Relaxed structures: F-43m GaP(100) on I41/a CaWO4(001)

2 cells of GaP(100) on 1 of CaWO4(001), with [001] along [100]; the film is strained by −3.9% and −3.9% in the plane and +3.6% along its normal. The learned potential PET-MAD placed the film on the substrate, for up to three pairs of terminations. DFT then relaxed up to 6 Å on each side of the interface, with the rest of the substrate held and the rest of the film rigid, and the same atoms of each slab alone.

The interface (7 Ca, 14 Ga, 28 O, 14 P and 7 W atoms), relaxed in r2SCAN+rVV10:
70
Lattice="5.2217 0 0 0 5.2217 0 0 0 51.2" pbc="T T F"
O 4.329 1.166 6.607
O 0.888 4.069 6.606
W 5.217 0.004 7.591
Ca 2.607 2.612 7.615
O 1.287 0.911 8.493
O 3.929 4.314 8.49
O 3.968 1.751 9.405
O 1.252 3.473 9.407
Ca 2.609 0.001 10.345
W 5.221 2.611 10.354
O 0.816 1.363 11.333
O 4.404 3.86 11.333
O 3.429 1.351 12.218
O 1.793 3.87 12.218
Ca 0 0 13.196
W 2.611 2.611 13.196
O 1.351 1.793 14.174
O 3.87 3.429 14.174
O 3.87 0.818 15.033
O 1.351 4.404 15.033
W 2.611 0 16.011
Ca 0 2.611 16.011
O 1.793 1.26 16.988
O 3.429 3.962 16.988
O 4.404 1.26 17.847
O 0.818 3.962 17.847
W 0 0 18.825
Ca 2.611 2.611 18.825
O 1.26 0.818 19.803
O 3.962 4.404 19.803
O 3.926 1.793 20.674
O 1.295 3.429 20.673
W 0 2.611 21.605
Ca 2.611 0 21.68
O 0.768 1.339 22.587
O 4.454 3.884 22.587
O 3.364 1.344 23.641
O 1.858 3.88 23.641
Ca 0 0.001 24.461
W 2.612 2.612 24.64
O 1.185 1.758 25.383
O 4.038 3.465 25.383
Ga 0.001 2.612 26.797
P 3.714 1.059 27.341
P 1.511 4.165 27.341
Ga 0.001 0.001 28.816
Ga 2.612 2.612 28.762
P 1.294 1.336 30.205
P 3.93 3.887 30.205
Ga 2.612 0.001 31.589
Ga 0.001 2.612 31.628
P 3.918 1.306 33.015
P 1.307 3.917 33.015
Ga 0.001 0.001 34.422
Ga 2.612 2.612 34.422
P 1.307 1.306 35.83
P 3.918 3.917 35.83
Ga 2.612 0.001 37.237
Ga 0.001 2.612 37.237
P 3.918 1.306 38.645
P 1.307 3.917 38.645
Ga 2.614 2.613 40.044
Ga 0.005 0.003 40.06
P 1.315 1.318 41.45
P 3.91 3.913 41.448
Ga 2.613 0.003 42.878
Ga 0.002 2.616 42.879
P 4.138 1.091 44.365
P 1.087 4.142 44.364
Ga 2.607 2.612 44.538

The strained slab of F-43m GaP(100) alone (14 Ga and 14 P atoms), relaxed in r2SCAN+rVV10:
28
Lattice="5.2217 0 0 0 5.2217 0 0 0 30.72" pbc="T T F"
Ga 0.002 2.615 6.602
P 3.696 1.089 6.83
P 1.529 4.142 6.83
Ga 0.001 0.004 8.319
Ga 2.612 2.615 8.319
P 1.301 1.314 9.741
P 3.923 3.914 9.741
Ga 2.61 0.001 11.139
Ga 5.221 2.612 11.15
P 3.916 1.306 12.549
P 1.305 3.917 12.549
Ga 5.221 0.001 13.957
Ga 2.61 2.611 13.957
P 1.305 1.306 15.364
P 3.916 3.917 15.364
Ga 2.61 0.001 16.771
Ga 5.221 2.611 16.771
P 3.916 1.306 18.179
P 1.305 3.917 18.179
Ga 0.003 0.003 19.594
Ga 2.612 2.613 19.578
P 1.312 1.318 20.984
P 3.908 3.913 20.982
Ga 2.611 0.003 22.412
Ga 0 2.616 22.414
P 4.136 1.091 23.899
P 1.085 4.142 23.898
Ga 2.605 2.611 24.072

The interface (7 Ca, 14 Ga, 28 O, 14 P and 7 W atoms), relaxed in r2SCAN+rVV10:
70
Lattice="5.2217 0 0 0 5.2217 0 0 0 56" pbc="T T F"
O 4.329 1.166 7.605
O 0.888 4.069 7.605
W 5.217 0.004 8.59
Ca 2.607 2.612 8.614
O 1.287 0.911 9.492
O 3.929 4.314 9.489
O 3.968 1.751 10.403
O 1.252 3.473 10.406
Ca 2.609 0.001 11.344
W 5.221 2.611 11.352
O 0.816 1.363 12.331
O 4.404 3.86 12.332
O 3.429 1.351 13.217
O 1.793 3.87 13.217
Ca 0 0 14.195
W 2.611 2.611 14.195
O 1.351 1.793 15.172
O 3.87 3.429 15.172
O 3.87 0.818 16.031
O 1.351 4.404 16.031
W 2.611 0 17.009
Ca 0 2.611 17.009
O 1.793 1.26 17.987
O 3.429 3.962 17.987
O 4.404 1.26 18.846
O 0.818 3.962 18.846
W 0 0 19.824
Ca 2.611 2.611 19.824
O 1.26 0.818 20.802
O 3.962 4.404 20.802
O 3.991 1.782 21.677
O 1.239 3.432 21.669
Ca 2.624 5.209 22.647
W 0.014 2.597 22.665
O 0.896 1.353 23.615
O 4.353 3.828 23.629
O 3.547 1.287 24.489
O 1.709 3.885 24.462
W 2.623 2.59 25.356
Ca 0.029 5.191 25.416
O 1.469 1.73 26.371
O 3.761 3.445 26.396
P 1.127 4.281 28.327
Ga 1.616 0.657 29.82
Ga 4.744 3.777 29.808
P 0.517 2.163 31.189
P 3.24 4.879 31.185
Ga 1.935 3.465 32.53
Ga 4.527 0.869 32.681
P 3.201 2.196 34.016
P 0.643 4.756 34.005
Ga 1.915 0.872 35.414
Ga 4.526 3.483 35.414
P 0.61 2.177 36.822
P 3.22 4.788 36.822
Ga 4.526 0.872 38.229
Ga 1.915 3.483 38.229
P 3.22 2.177 39.636
P 0.61 4.788 39.636
Ga 1.915 0.872 41.044
Ga 4.526 3.483 41.044
P 0.607 2.177 42.428
P 3.214 4.783 42.456
Ga 4.542 0.883 43.843
Ga 1.9 3.461 43.854
P 3.224 2.168 45.274
P 0.609 4.792 45.271
Ga 2.212 0.575 46.635
Ga 4.235 3.778 46.623
P 3.188 4.74 48.343

The strained slab of F-43m GaP(100) alone (14 Ga and 14 P atoms), relaxed in r2SCAN+rVV10:
28
Lattice="5.2217 0 0 0 5.2217 0 0 0 33.6" pbc="T T F"
P 0.271 5.125 6.812
Ga 1.726 0.483 8.402
Ga 4.914 3.67 8.402
P 0.759 2.125 9.758
P 3.271 4.636 9.757
Ga 4.579 0.816 11.11
Ga 1.994 3.402 11.245
P 3.312 2.084 12.591
P 0.656 4.74 12.572
Ga 1.984 0.801 13.986
Ga 4.595 3.412 13.986
P 0.679 2.106 15.393
P 3.289 4.717 15.393
Ga 4.595 0.801 16.801
Ga 1.984 3.412 16.801
P 3.289 2.106 18.208
P 0.679 4.717 18.208
Ga 1.984 0.801 19.616
Ga 4.595 3.412 19.616
P 0.676 2.106 21
P 3.283 4.712 21.027
Ga 4.611 0.813 22.414
Ga 1.969 3.39 22.426
P 3.293 2.097 23.846
P 0.678 4.721 23.843
Ga 2.281 0.504 25.207
Ga 4.304 3.707 25.195
P 3.257 4.669 26.915
